Relaxed point defects in AsNd3Te3 (R3c)

Each is one defect in a periodic cell, named by the atoms that it adds and removes. Nearby atoms may have rearranged, and its site needn't be the most stable one. Unless it was free, the lattice is the bulk crystal's, which may come from another functional.

One Te vacancy (As8Nd24Te23, charge +2), relaxed in r2SCAN+rVV10:
55
Lattice="6.6806 -3.8571 -10.6433 0 7.7141 -10.6433 6.6806 3.8571 10.6433" pbc="T T T"
As 6.684 3.864 -20.016
As 6.673 3.86 -16.025
Nd 5.896 1.615 -13.939
Nd 9.036 4.307 -13.936
Nd 5.235 5.562 -13.834
Te 7.652 -0.539 -12.307
Te 2.384 5.214 -12.344
Te 10.016 6.935 -12.344
As 6.694 3.829 -12.013
Te 4.349 1.372 -11.039
Te 10.011 2.989 -11.022
Te 5.699 7.175 -11.001
Nd 8.218 5.618 -9.956
Nd 7.426 1.587 -9.889
Nd 4.351 4.304 -9.891
Te 11.007 5.169 -8.4
Te 3.337 6.926 -8.345
Te 5.444 -0.574 -8.068
As 6.699 3.889 -8.036
Nd 8.171 -2.066 -7.262
Nd 0.789 5.467 -7.27
Nd 11.039 8.039 -7.329
Te 9.076 1.369 -7.028
Te 3.337 2.996 -7.005
Te 7.687 7.152 -7.016
Nd 6.029 1.771 -5.947
Nd 9.02 4.352 -5.94
Nd 5.121 5.682 -5.938
Te 12.307 3.318 -5.721
Te 4.322 9.09 -5.709
Nd 11.028 0.444 -4.578
Nd 1.454 1.914 -4.573
Nd 7.421 9.313 -4.537
Te 7.662 -0.548 -4.376
Te 2.345 5.203 -4.359
Te 10.026 7.045 -4.392
As 6.698 3.887 -4.021
Te 4.22 1.123 -3.279
Te 10.028 3.091 -3.019
Te 5.672 7.158 -3.035
Nd 7.461 1.601 -1.961
Nd 4.353 4.201 -1.996
Nd 8.227 5.655 -1.96
Nd 2.311 0.451 -0.636
Nd 11.801 1.8 -0.588
Nd 5.913 9.367 -0.617
As 6.665 3.871 -0.095
Te 7.648 7.172 0.94
Te 9.044 1.375 0.979
Te 3.359 3.042 0.967
Nd 8.949 4.381 1.906
Nd 5.134 5.619 2.024
Nd 5.958 1.628 2.065
As 6.945 3.788 4.011
As 6.675 3.881 7.922

One Te vacancy (As8Nd24Te23, charge +1, atomic moments summing to 0.4 μB), loosely relaxed in r2SCAN+rVV10:
55
Lattice="6.6806 -3.8571 -10.6433 0 7.7141 -10.6433 6.6806 3.8571 10.6433" pbc="T T T"
As 6.676 3.866 -20.01
As 6.677 3.86 -16.024
Nd 5.895 1.621 -13.926
Nd 9.016 4.307 -13.93
Nd 5.158 5.587 -13.904
Te 7.651 -0.547 -12.316
Te 2.376 5.217 -12.343
Te 10.013 6.924 -12.343
As 6.67 3.859 -12.036
Te 4.333 1.366 -11.027
Te 10.002 2.996 -11.018
Te 5.7 7.161 -11.012
Nd 8.219 5.609 -9.953
Nd 7.414 1.591 -9.894
Nd 4.348 4.302 -9.902
Te 10.997 5.209 -8.378
Te 3.339 6.917 -8.344
Te 5.499 -0.567 -8.124
As 6.693 3.878 -8.043
Nd 8.183 -2.07 -7.263
Nd 0.777 5.476 -7.276
Nd 11.014 8.118 -7.252
Te 9.075 1.363 -7.029
Te 3.341 2.991 -6.996
Te 7.679 7.15 -7.026
Nd 6.022 1.746 -5.951
Nd 9.027 4.343 -5.943
Nd 5.129 5.673 -5.933
Te 12.336 3.315 -5.712
Te 4.33 9.081 -5.7
Nd 11.043 0.439 -4.589
Nd 1.483 1.873 -4.573
Nd 7.503 9.342 -4.604
Te 7.654 -0.554 -4.375
Te 2.354 5.203 -4.358
Te 10.017 6.959 -4.364
As 6.697 3.873 -4.029
Te 4.248 1.189 -3.222
Te 10.032 3.059 -3.017
Te 5.704 7.175 -3.043
Nd 7.452 1.602 -1.961
Nd 4.362 4.229 -1.987
Nd 8.226 5.642 -1.963
Nd 2.315 0.452 -0.63
Nd 11.806 1.801 -0.583
Nd 5.916 9.367 -0.617
As 6.672 3.865 -0.083
Te 7.651 7.164 0.946
Te 9.04 1.374 0.983
Te 3.353 3.044 0.964
Nd 8.961 4.353 1.952
Nd 5.137 5.625 2.033
Nd 5.947 1.63 2.052
As 6.86 3.817 3.98
As 6.685 3.868 7.918

One As vacancy (As7Nd24Te24, charge +3), relaxed in r2SCAN+rVV10:
55
Lattice="6.6806 -3.8571 -10.6433 0 7.7141 -10.6433 6.6806 3.8571 10.6433" pbc="T T T"
As 6.68 3.867 -16.075
Nd 5.901 1.641 -13.881
Nd 8.986 4.292 -13.894
Nd 5.154 5.65 -13.89
Te 7.643 -0.582 -12.338
Te 2.359 5.241 -12.33
Te 10.04 6.918 -12.34
As 6.686 3.852 -12.019
Te 4.331 1.344 -10.968
Te 10.04 3.074 -10.975
Te 5.688 7.149 -10.977
Nd 7.466 1.592 -9.913
Nd 4.331 4.304 -9.923
Nd 8.245 5.65 -9.92
Te 5.828 -0.923 -8.487
Te 11.241 5.495 -8.494
Te 3.012 6.986 -8.467
As 6.683 3.867 -8.045
Nd 0.822 5.318 -7.057
Nd 10.861 8.212 -7.07
Nd 8.347 -1.948 -7.046
Te 9.052 1.379 -7
Te 3.348 3.048 -7.012
Te 7.642 7.151 -7.013
Nd 5.947 1.623 -5.978
Nd 8.985 4.36 -5.985
Nd 5.095 5.625 -5.981
Te 3.353 -0.71 -5.654
Te 12.306 3.261 -5.658
Te 4.393 9.026 -5.651
Nd 11.037 0.411 -4.609
Nd 1.519 1.804 -4.602
Nd 7.487 9.349 -4.597
Te 7.678 -0.528 -4.304
Te 2.381 5.182 -4.298
Te 9.99 6.918 -4.311
As 6.683 3.839 -4.09
Te 4.357 1.387 -3.064
Te 9.983 3.084 -3.063
Te 5.711 7.087 -3.07
Nd 7.427 1.632 -1.905
Nd 4.369 4.311 -1.907
Nd 8.238 5.608 -1.916
Nd 2.463 0.538 -0.788
Nd 11.663 1.871 -0.793
Nd 5.906 9.169 -0.808
As 6.679 3.87 -0.023
Te 9.053 1.343 0.994
Te 3.307 3.07 0.994
Te 7.669 7.186 0.984
Nd 8.962 4.31 2.041
Nd 5.904 1.656 2.056
Nd 5.153 5.646 2.051
As 6.681 3.853 3.975
As 6.682 3.869 8.038

One As vacancy (As7Nd24Te24, charge +1), relaxed in r2SCAN+rVV10:
55
Lattice="6.6806 -3.8571 -10.6433 0 7.7141 -10.6433 6.6806 3.8571 10.6433" pbc="T T T"
As 6.682 3.864 -16.075
Nd 5.914 1.632 -13.887
Nd 8.987 4.31 -13.897
Nd 5.133 5.639 -13.903
Te 7.662 -0.563 -12.327
Te 2.371 5.222 -12.323
Te 10.02 6.92 -12.328
As 6.685 3.856 -12.029
Te 4.325 1.349 -10.988
Te 10.046 3.069 -10.996
Te 5.688 7.155 -10.991
Nd 7.457 1.614 -9.909
Nd 4.351 4.305 -9.919
Nd 8.238 5.641 -9.919
Te 5.771 -0.754 -8.426
Te 11.137 5.382 -8.426
Te 3.16 6.961 -8.415
As 6.679 3.867 -8.041
Nd 8.297 -1.991 -7.12
Nd 0.813 5.389 -7.144
Nd 10.94 8.187 -7.149
Te 9.04 1.361 -6.997
Te 3.335 3.056 -7.007
Te 7.653 7.154 -7.015
Nd 5.92 1.6 -5.975
Nd 8.99 4.33 -5.975
Nd 5.111 5.636 -5.966
Te 3.343 -0.758 -5.667
Te 12.347 3.281 -5.668
Te 4.354 9.054 -5.656
Nd 11.062 0.438 -4.602
Nd 1.528 1.764 -4.598
Nd 7.441 9.365 -4.587
Te 7.651 -0.546 -4.321
Te 2.372 5.212 -4.324
Te 10.017 6.906 -4.34
As 6.682 3.84 -4.078
Te 4.315 1.362 -3.035
Te 10.016 3.055 -3.022
Te 5.718 7.138 -3.043
Nd 7.43 1.632 -1.924
Nd 4.371 4.302 -1.928
Nd 8.239 5.61 -1.938
Nd 2.357 0.48 -0.694
Nd 11.781 1.805 -0.7
Nd 5.908 9.289 -0.719
As 6.676 3.872 -0.051
Te 9.065 1.347 0.984
Te 3.313 3.056 0.989
Te 7.664 7.187 0.972
Nd 8.973 4.313 2.044
Nd 5.914 1.648 2.058
Nd 5.148 5.654 2.054
As 6.68 3.855 3.93
As 6.676 3.867 7.954

One As vacancy (As7Nd24Te24, charge +2, atomic moments summing to 0.4 μB), loosely relaxed in r2SCAN+rVV10:
55
Lattice="6.6806 -3.8571 -10.6433 0 7.7141 -10.6433 6.6806 3.8571 10.6433" pbc="T T T"
As 6.681 3.868 -16.091
Nd 5.909 1.639 -13.887
Nd 8.985 4.301 -13.898
Nd 5.144 5.642 -13.896
Te 7.656 -0.571 -12.338
Te 2.366 5.228 -12.33
Te 10.028 6.919 -12.339
As 6.687 3.853 -12.023
Te 4.328 1.343 -10.982
Te 10.046 3.075 -10.986
Te 5.689 7.153 -10.988
Nd 7.459 1.599 -9.91
Nd 4.34 4.304 -9.924
Nd 8.244 5.647 -9.92
Te 5.784 -0.822 -8.429
Te 11.181 5.427 -8.445
Te 3.103 6.966 -8.416
As 6.681 3.867 -8.045
Nd 8.326 -1.963 -7.087
Nd 0.82 5.347 -7.101
Nd 10.884 8.197 -7.104
Te 9.047 1.372 -7.003
Te 3.342 3.053 -7.014
Te 7.646 7.15 -7.018
Nd 5.93 1.617 -5.97
Nd 8.987 4.341 -5.975
Nd 5.11 5.631 -5.968
Te 3.348 -0.732 -5.659
Te 12.327 3.274 -5.664
Te 4.374 9.041 -5.653
Nd 11.047 0.428 -4.611
Nd 1.524 1.786 -4.606
Nd 7.465 9.352 -4.599
Te 7.661 -0.539 -4.318
Te 2.379 5.2 -4.316
Te 10.001 6.909 -4.325
As 6.686 3.84 -4.08
Te 4.329 1.371 -3.042
Te 10.008 3.067 -3.035
Te 5.714 7.121 -3.049
Nd 7.431 1.632 -1.917
Nd 4.37 4.309 -1.921
Nd 8.238 5.609 -1.927
Nd 5.916 9.26 -0.751
Nd 2.377 0.495 -0.722
Nd 11.749 1.814 -0.731
As 6.676 3.87 -0.04
Te 9.062 1.346 0.987
Te 3.311 3.061 0.987
Te 7.665 7.188 0.976
Nd 8.965 4.312 2.043
Nd 5.908 1.652 2.055
Nd 5.152 5.648 2.052
As 6.68 3.854 3.946
As 6.68 3.867 7.952

One Nd vacancy (As8Nd23Te24, charge -3), relaxed in r2SCAN+rVV10:
55
Lattice="6.6806 -3.8571 -10.6433 0 7.7141 -10.6433 6.6806 3.8571 10.6433" pbc="T T T"
As 6.774 3.818 -20.106
As 6.723 3.817 -15.935
Nd 5.136 5.591 -14.037
Nd 5.911 1.646 -13.915
Nd 9.004 4.291 -13.922
Te 2.397 5.209 -12.354
Te 7.621 -0.582 -12.336
Te 10.036 6.906 -12.347
As 6.684 3.863 -12.022
Te 4.304 1.376 -11.004
Te 10.029 3.058 -11.016
Te 5.696 7.137 -11.03
Nd 7.429 1.645 -9.934
Nd 4.363 4.314 -9.938
Nd 8.258 5.662 -9.904
Te 5.72 -0.511 -8.373
Te 11.009 5.284 -8.343
Te 3.319 6.888 -8.335
As 6.684 3.876 -8.049
Nd 0.649 5.557 -7.261
Nd 8.085 -2.178 -7.246
Te 9.053 1.393 -6.989
Te 3.353 3.044 -7.038
Te 7.569 7.129 -7.007
Nd 5.923 1.608 -5.951
Nd 9.019 4.367 -5.976
Nd 5.109 5.611 -5.934
Te 3.345 -0.797 -5.734
Te 12.405 3.291 -5.678
Te 4.271 9.097 -5.707
Nd 11.068 0.448 -4.604
Nd 1.578 1.729 -4.623
Nd 7.497 9.328 -4.648
Te 10.006 6.896 -4.36
Te 7.66 -0.552 -4.343
Te 2.373 5.179 -4.336
As 6.7 3.844 -4.055
Te 4.344 1.375 -3.053
Te 10.044 3.038 -3.007
Te 5.709 7.166 -3.039
Nd 8.246 5.655 -1.966
Nd 7.469 1.631 -1.893
Nd 4.383 4.303 -1.936
Nd 2.369 0.456 -0.636
Nd 5.945 9.373 -0.589
Nd 11.803 1.746 -0.509
As 6.669 3.886 -0.054
Te 9.021 1.308 0.998
Te 3.332 3.057 0.992
Te 7.679 7.153 0.958
Nd 9.002 4.258 2.042
Nd 5.924 1.635 2.05
Nd 5.11 5.729 2.055
As 6.663 3.866 3.915
As 6.702 3.856 7.904

One interstitial As atom (As9Nd24Te24, charge +1), loosely relaxed in r2SCAN+rVV10:
57
Lattice="6.6806 -3.8571 -10.6433 0 7.7141 -10.6433 6.6806 3.8571 10.6433" pbc="T T T"
As 6.992 3.567 -19.959
As 6.675 3.821 -15.981
Nd 5.91 1.657 -13.858
Nd 8.959 4.318 -13.934
Nd 5.139 5.642 -13.899
Te 9.977 6.962 -12.574
Te 2.395 5.22 -12.358
Te 7.617 -0.577 -12.33
As 6.704 3.863 -11.992
Te 4.327 1.345 -10.991
Te 5.716 7.142 -11.033
Te 10.059 3.164 -10.934
Nd 7.473 1.627 -9.905
Nd 4.371 4.294 -9.945
Nd 8.27 5.682 -9.935
As 11.227 6.995 -9.614
Te 5.695 -0.669 -8.384
Te 3.327 6.935 -8.402
As 6.689 3.899 -8.053
Te 11.182 5.018 -7.872
Nd 8.216 -2.11 -7.228
Nd 0.912 5.359 -7.113
Te 9.037 1.388 -7.021
Te 3.354 3.081 -7.018
Te 7.675 7.153 -7.038
Nd 10.915 8.161 -7.033
Nd 5.898 1.608 -5.976
Nd 5.115 5.655 -5.952
Nd 8.841 4.308 -5.835
Te 3.334 -0.744 -5.65
Te 4.317 9.058 -5.709
Te 12.373 3.244 -5.598
Nd 11.014 0.436 -4.661
Nd 1.561 1.77 -4.609
Nd 7.445 9.349 -4.637
Te 7.602 -0.561 -4.414
Te 2.387 5.185 -4.292
Te 9.976 6.889 -4.28
As 6.595 3.86 -4.027
Te 4.323 1.407 -3.056
Te 5.697 7.115 -3.103
Te 9.987 3.066 -2.999
Nd 7.393 1.64 -1.974
Nd 4.329 4.344 -1.89
Nd 8.202 5.637 -1.895
Nd 6.004 9.314 -0.87
Nd 2.365 0.478 -0.724
Nd 11.726 1.826 -0.657
As 6.63 3.913 -0.057
Te 8.849 1.488 0.921
Te 3.29 3.068 0.967
Te 7.661 7.193 0.967
Nd 5.864 1.648 2.038
Nd 8.949 4.359 2.026
Nd 5.152 5.623 2.048
As 6.677 3.838 3.932
As 6.69 3.89 7.908

One interstitial As atom (As9Nd24Te24, charge +3), loosely relaxed in r2SCAN+rVV10:
57
Lattice="6.6806 -3.8571 -10.6433 0 7.7141 -10.6433 6.6806 3.8571 10.6433" pbc="T T T"
As 6.673 3.87 -19.982
As 6.665 3.844 -16.039
Nd 5.844 1.604 -13.959
Nd 9.01 4.296 -14.007
Nd 5.211 5.514 -13.837
Te 10.077 6.885 -12.481
Te 7.653 -0.526 -12.282
Te 2.403 5.189 -12.25
As 6.702 3.744 -12.024
Te 4.351 1.383 -11.055
Te 10.003 3.033 -11.052
Te 5.704 7.104 -11.036
Nd 8.321 5.613 -10.175
Nd 7.434 1.565 -9.961
Nd 4.343 4.336 -9.925
Te 10.992 5.207 -8.36
Te 5.608 -0.538 -8.272
Te 3.343 6.922 -8.337
As 6.748 4.198 -7.956
Nd 8.213 -2.075 -7.273
Nd 0.781 5.452 -7.278
Te 7.528 6.723 -7.275
Nd 11.082 8.156 -7.313
Te 9 1.348 -7.063
Te 3.344 3.041 -7.025
Nd 5.897 1.674 -5.853
Nd 9.067 4.265 -5.903
Te 12.392 3.13 -5.789
Nd 4.983 5.669 -5.822
Te 4.423 9.082 -5.751
Te 3.364 -0.604 -5.205
Nd 10.988 0.431 -4.618
Nd 1.58 1.922 -4.462
Te 7.644 -0.593 -4.401
Te 9.95 6.977 -4.432
Te 2.267 5.185 -4.325
Nd 7.412 9.392 -4.258
As 6.692 3.873 -4.05
Te 4.348 1.345 -2.973
Te 10.061 3.086 -3.036
Te 5.664 7.133 -2.992
Nd 7.481 1.595 -2.031
Nd 4.374 4.295 -1.956
Nd 8.223 5.633 -1.967
Nd 2.272 0.443 -0.576
Nd 11.798 1.79 -0.613
Nd 5.906 9.343 -0.544
As 6.672 3.839 -0.08
Te 8.998 1.238 0.715
Te 3.353 3.046 0.955
Te 7.647 7.132 0.952
Nd 8.993 4.326 1.844
Nd 5.884 1.527 1.931
Nd 5.086 5.638 1.921
As 8.418 2.085 3.656
As 6.814 4.096 4.028
As 6.651 3.929 8.013

One interstitial As atom (As9Nd24Te24, charge -1), loosely relaxed in r2SCAN+rVV10:
57
Lattice="6.6806 -3.8571 -10.6433 0 7.7141 -10.6433 6.6806 3.8571 10.6433" pbc="T T T"
As 6.667 3.836 -19.99
As 6.634 3.856 -16.034
Nd 8.987 4.312 -13.965
Nd 5.896 1.64 -13.879
Nd 5.153 5.607 -13.902
Te 10.087 6.831 -12.392
Te 7.665 -0.538 -12.341
Te 2.416 5.186 -12.259
As 6.707 3.791 -12.016
Te 10.007 3.067 -11.051
Te 5.747 7.031 -11.071
Te 4.311 1.325 -11.006
Nd 7.438 1.592 -9.899
Nd 4.375 4.231 -9.895
Nd 8.264 5.58 -9.943
Te 11.009 5.224 -8.359
Te 3.312 6.864 -8.372
Te 5.699 -0.583 -8.344
As 6.675 3.8 -8.042
Nd 0.719 5.503 -7.259
Nd 10.934 8.224 -7.279
Nd 8.199 -2.103 -7.244
Te 7.701 6.927 -7.065
Te 9.038 1.318 -6.977
Te 3.324 3.041 -7.001
Nd 5.141 5.615 -5.951
Nd 5.913 1.62 -5.911
Nd 9.005 4.266 -5.927
Te 12.325 3.394 -5.653
Te 4.343 9.076 -5.726
Te 3.537 -0.699 -5.542
Nd 11.021 0.447 -4.571
Nd 1.575 1.873 -4.525
Te 2.36 5.223 -4.358
Nd 7.547 9.238 -4.433
Te 7.667 -0.57 -4.338
Te 9.998 6.911 -4.345
As 6.689 3.829 -4.027
Te 10.006 3.041 -2.993
Te 5.708 7.107 -3.024
Te 4.336 1.379 -2.934
Nd 7.428 1.616 -1.945
Nd 4.35 4.31 -1.938
Nd 8.22 5.579 -1.923
Nd 2.28 0.446 -0.62
Nd 11.865 1.718 -0.648
Nd 5.946 9.311 -0.592
As 6.63 3.831 -0.021
Te 9.161 1.263 0.79
Te 3.214 3.132 0.955
Te 7.663 7.133 0.968
Nd 5.605 1.452 1.821
Nd 8.912 4.247 2.037
Nd 5.057 5.765 2.005
As 7.56 2.272 3.529
As 6.583 4.376 4.081
As 6.733 3.844 7.949

One interstitial As atom (As9Nd24Te24, charge +2, atomic moments summing to 0.6 μB), loosely relaxed in r2SCAN+rVV10:
57
Lattice="6.6806 -3.8571 -10.6433 0 7.7141 -10.6433 6.6806 3.8571 10.6433" pbc="T T T"
As 6.89 3.612 -19.925
As 6.719 3.818 -15.954
Nd 5.918 1.654 -13.863
Nd 8.977 4.307 -13.93
Nd 5.135 5.645 -13.866
Te 9.958 6.967 -12.591
Te 7.646 -0.568 -12.334
Te 2.361 5.23 -12.346
As 6.709 3.85 -11.994
Te 4.33 1.348 -10.99
Te 5.71 7.143 -11.026
Te 10.081 3.138 -10.932
Nd 8.239 5.623 -9.951
Nd 7.475 1.62 -9.903
Nd 4.355 4.294 -9.945
As 11.089 7.071 -9.613
Te 5.681 -0.658 -8.386
Te 3.274 6.948 -8.422
As 6.679 3.891 -8.053
Te 11.171 5.061 -7.867
Nd 8.225 -2.088 -7.236
Nd 0.904 5.354 -7.113
Te 7.721 7.171 -7.063
Te 9.036 1.386 -7.025
Te 3.361 3.113 -7.006
Nd 11.015 8.167 -6.947
Nd 5.89 1.609 -5.986
Nd 5.127 5.684 -5.959
Nd 8.845 4.309 -5.84
Te 4.323 9.04 -5.706
Te 3.335 -0.744 -5.643
Te 12.354 3.244 -5.631
Nd 11.008 0.422 -4.671
Nd 1.551 1.775 -4.606
Nd 7.45 9.339 -4.623
Te 7.592 -0.587 -4.449
Te 2.403 5.179 -4.28
Te 9.98 6.889 -4.255
As 6.592 3.866 -4.032
Te 4.314 1.39 -3.054
Te 5.702 7.11 -3.08
Te 9.989 3.068 -3.022
Nd 7.393 1.588 -2.078
Nd 4.345 4.327 -1.903
Nd 8.219 5.622 -1.898
Nd 5.952 9.333 -0.837
Nd 2.342 0.489 -0.724
Nd 11.745 1.86 -0.696
As 6.756 3.786 -0.017
Te 8.826 1.571 0.812
Te 3.313 3.072 0.962
Te 7.647 7.18 0.966
Nd 5.859 1.613 2.059
Nd 9.014 4.393 2.089
Nd 5.167 5.605 2.081
As 6.696 3.825 3.935
As 6.678 3.89 7.907

One interstitial Nd atom (As8Nd25Te24, charge +3), loosely relaxed in r2SCAN+rVV10:
57
Lattice="6.6806 -3.8571 -10.6433 0 7.7141 -10.6433 6.6806 3.8571 10.6433" pbc="T T T"
As 6.786 3.859 -20.078
As 6.774 3.878 -15.998
Nd 5.812 1.649 -13.976
Nd 8.99 4.318 -13.91
Nd 5.156 5.634 -13.894
Te 7.627 -0.565 -12.399
Te 2.368 5.191 -12.286
Te 9.966 6.989 -12.29
As 6.648 3.812 -12.063
Te 4.3 1.38 -11.092
Te 10.022 3.057 -10.966
Te 5.693 7.127 -11.049
Nd 7.441 1.602 -9.987
Nd 8.193 5.53 -10.017
Nd 4.349 4.288 -9.911
Te 5.79 -0.549 -8.43
Te 3.304 6.909 -8.354
Te 10.963 5.2 -8.308
As 6.631 3.729 -8.072
Nd 11.52 8.104 -7.428
Te 7.204 6.762 -7.293
Nd 8.321 -2.03 -7.237
Nd 0.823 5.378 -7.212
Te 9.076 1.365 -7.04
Te 3.299 3.031 -7.012
Nd 6.023 1.672 -5.958
Nd 8.903 4.337 -5.976
Nd 4.918 5.5 -5.862
Te 3.855 -0.553 -5.722
Te 12.371 3.224 -5.685
Te 4.329 9.067 -5.643
Nd 10.887 0.497 -4.577
Nd 1.56 1.749 -4.629
Te 9.863 7.075 -4.55
Te 7.691 -0.552 -4.362
Te 2.24 5.2 -4.302
As 6.636 3.872 -4.022
Nd 7.096 9.465 -4.017
Te 4.3 1.373 -3.015
Te 9.963 3.113 -3.037
Te 5.582 7.096 -2.941
Nd 7.383 1.649 -1.962
Nd 8.174 5.643 -2.005
Nd 4.28 4.291 -1.916
Nd 2.339 0.435 -0.64
Nd 11.775 1.91 -0.613
Nd 5.791 9.355 -0.444
As 6.659 3.867 -0.06
Te 3.253 3.109 0.934
Te 7.636 7.172 0.953
Te 9.04 1.361 1.087
Nd 5.68 1.564 1.935
Nd 9.006 4.461 1.865
Nd 5.124 5.642 2.046
Nd 8.543 1.527 4.013
As 6.739 3.723 3.969
As 6.531 3.997 8.062

One interstitial Nd atom (As8Nd25Te24, charge +2, atomic moments summing to 0.6 μB), loosely relaxed in r2SCAN+rVV10:
57
Lattice="6.6806 -3.8571 -10.6433 0 7.7141 -10.6433 6.6806 3.8571 10.6433" pbc="T T T"
As 6.806 3.867 -20.062
As 6.759 3.876 -15.999
Nd 5.819 1.634 -13.961
Nd 8.987 4.316 -13.921
Nd 5.151 5.639 -13.903
Te 7.631 -0.563 -12.381
Te 2.359 5.207 -12.302
Te 9.963 6.98 -12.308
As 6.643 3.813 -12.067
Te 4.292 1.368 -11.073
Te 10.016 3.064 -10.971
Te 5.69 7.127 -11.048
Nd 7.442 1.605 -9.983
Nd 8.192 5.536 -10.022
Nd 4.335 4.282 -9.92
Te 5.791 -0.54 -8.427
Te 3.322 6.908 -8.354
Te 10.967 5.214 -8.324
As 6.625 3.726 -8.08
Nd 11.49 8.13 -7.444
Te 7.193 6.751 -7.3
Nd 8.302 -2.049 -7.248
Nd 0.823 5.398 -7.223
Te 9.079 1.37 -7.035
Te 3.289 3.036 -7.022
Nd 8.603 9.165 -6.573
Nd 6.019 1.676 -5.961
Nd 8.91 4.34 -5.982
Nd 4.912 5.495 -5.858
Te 3.831 -0.51 -5.702
Te 12.378 3.236 -5.691
Te 4.303 9.073 -5.66
Nd 10.914 0.491 -4.579
Nd 1.546 1.728 -4.623
Te 9.9 7.03 -4.531
Te 7.686 -0.547 -4.367
Te 2.235 5.199 -4.3
Nd 7.05 9.463 -4.052
As 6.648 3.867 -4.024
Te 4.308 1.388 -2.999
Te 9.979 3.116 -3.042
Te 5.57 7.075 -2.951
Nd 7.404 1.638 -1.952
Nd 8.174 5.638 -1.998
Nd 4.276 4.289 -1.91
Nd 2.334 0.447 -0.641
Nd 11.763 1.901 -0.596
Nd 5.81 9.392 -0.472
As 6.654 3.872 -0.064
Te 3.272 3.103 0.947
Te 7.627 7.184 0.94
Te 9.053 1.339 1.06
Nd 8.95 4.425 1.891
Nd 5.734 1.582 1.959
Nd 5.129 5.647 2.055
As 6.749 3.747 3.964
As 6.533 4.018 8.072

Te in place of one Nd atom (As8Nd23Te25, charge +1), relaxed in r2SCAN+rVV10:
56
Lattice="6.6806 -3.8571 -10.6433 0 7.7141 -10.6433 6.6806 3.8571 10.6433" pbc="T T T"
As 6.692 3.835 -20.023
As 6.705 3.689 -16.124
Nd 5.862 1.605 -13.882
Nd 5.084 5.648 -13.913
Nd 9.099 4.354 -13.798
Te 7.666 -0.544 -12.316
Te 2.342 5.223 -12.323
Te 10.046 6.965 -12.318
As 6.701 3.861 -12.067
Te 4.316 1.358 -10.997
Te 5.647 7.16 -11.04
Te 10.115 3.153 -10.897
Nd 7.473 1.703 -9.898
Nd 4.339 4.297 -9.932
Nd 8.173 5.716 -9.915
Te 5.717 -0.518 -8.401
Te 10.963 5.344 -8.386
Te 3.335 6.921 -8.363
As 6.651 3.872 -8.047
Te 11.586 8.026 -7.399
Nd 8.272 -2.052 -7.285
Nd 0.834 5.341 -7.294
Te 9.056 1.364 -6.998
Te 3.32 3.06 -7.017
Te 7.579 7.114 -6.996
Nd 5.882 1.585 -5.928
Nd 8.928 4.328 -5.933
Nd 5.079 5.636 -5.949
Te 3.372 -0.793 -5.705
Te 12.362 3.295 -5.703
Te 4.29 9.068 -5.668
Nd 11.045 0.44 -4.596
Nd 1.526 1.744 -4.625
Nd 7.495 9.319 -4.628
Te 7.64 -0.622 -4.365
Te 10.002 6.929 -4.371
Te 2.299 5.302 -4.339
As 6.652 3.839 -4.045
Te 4.292 1.374 -3.037
Te 10.013 3.06 -3.035
Te 5.695 7.143 -3.041
Nd 8.235 5.629 -1.961
Nd 7.446 1.622 -1.93
Nd 4.369 4.323 -1.949
Nd 2.374 0.512 -0.685
Nd 11.77 1.839 -0.624
Nd 5.917 9.316 -0.644
As 6.675 3.834 -0.064
Te 7.644 7.106 0.924
Te 9.006 1.328 0.984
Te 3.348 3.063 0.97
Nd 5.923 1.575 2.065
Nd 9.01 4.258 2.054
Nd 5.186 5.513 2.068
As 6.683 3.809 3.962
As 6.702 3.868 7.951

Te in place of one Nd atom (As8Nd23Te25, charge -1), relaxed in r2SCAN+rVV10:
56
Lattice="6.6806 -3.8571 -10.6433 0 7.7141 -10.6433 6.6806 3.8571 10.6433" pbc="T T T"
As 6.619 3.819 -20.049
Te 5.21 4.397 -17.803
As 6.833 3.576 -15.936
Nd 5.831 1.546 -13.881
Nd 9.061 4.333 -13.865
Nd 5.068 5.634 -13.903
Te 7.636 -0.576 -12.316
Te 2.322 5.229 -12.315
Te 10.024 6.947 -12.334
As 6.664 3.885 -12.077
Te 10.061 3.075 -11.053
Te 4.262 1.407 -11.045
Te 5.666 7.144 -10.999
Nd 7.428 1.784 -10.02
Nd 4.317 4.327 -9.918
Nd 8.248 5.704 -9.888
Te 5.766 -0.27 -8.491
Te 10.997 5.047 -8.372
Te 3.259 6.91 -8.333
As 6.659 3.91 -8.061
Nd 8.116 -1.995 -7.27
Nd 0.68 5.391 -7.306
Te 9.037 1.367 -6.992
Te 3.313 3.056 -7.021
Te 7.588 7.13 -6.991
Nd 5.9 1.627 -5.966
Nd 8.977 4.343 -5.965
Nd 5.083 5.639 -5.958
Te 3.385 -0.81 -5.728
Te 12.38 3.248 -5.657
Te 4.258 9.084 -5.695
Nd 11.056 0.434 -4.608
Nd 1.547 1.73 -4.601
Nd 7.491 9.325 -4.631
Te 7.595 -0.595 -4.35
Te 2.336 5.225 -4.333
Te 9.986 6.899 -4.326
As 6.662 3.841 -4.052
Te 5.694 7.16 -3.066
Te 4.293 1.341 -3.016
Te 10.005 3.033 -3.024
Nd 4.371 4.295 -1.953
Nd 8.206 5.622 -1.975
Nd 7.438 1.618 -1.895
Nd 2.346 0.492 -0.621
Nd 11.753 1.835 -0.576
Nd 5.858 9.267 -0.605
As 6.657 3.852 -0.054
Te 7.662 7.097 0.926
Te 9.028 1.316 1.012
Te 3.339 3.054 0.991
Nd 9.006 4.267 2.038
Nd 5.926 1.628 2.076
Nd 5.101 5.656 2.055
As 6.686 3.846 3.951
As 6.69 3.853 7.971
